Relaxed crystal structures

Co5Al (P-62m), relaxed in r2SCAN:
{"group": "P-62m", "cell": {"a": 4.32, "c": 4.106}, "sites": [["Co", "2c", "1/3", "2/3", 0], ["Co", "3g", 0.3335, 0, 0.5], ["Al", "1a", 0, 0, 0]]}

MnCo6Al5 (Cmmm), relaxed in r2SCAN:
{"group": "Cmmm", "cell": {"a": 4.034, "b": 12.112, "c": 5.599}, "sites": [["Mn", "2a", 0, 0, 0], ["Co", "4l", 0, 0.5, 0.2528], ["Co", "8n", 0, 0.1671, 0.2501], ["Al", "2d", 0, 0, 0.5], ["Al", "4i", 0, 0.3349, 0], ["Al", "4j", 0, 0.3328, 0.5]]}
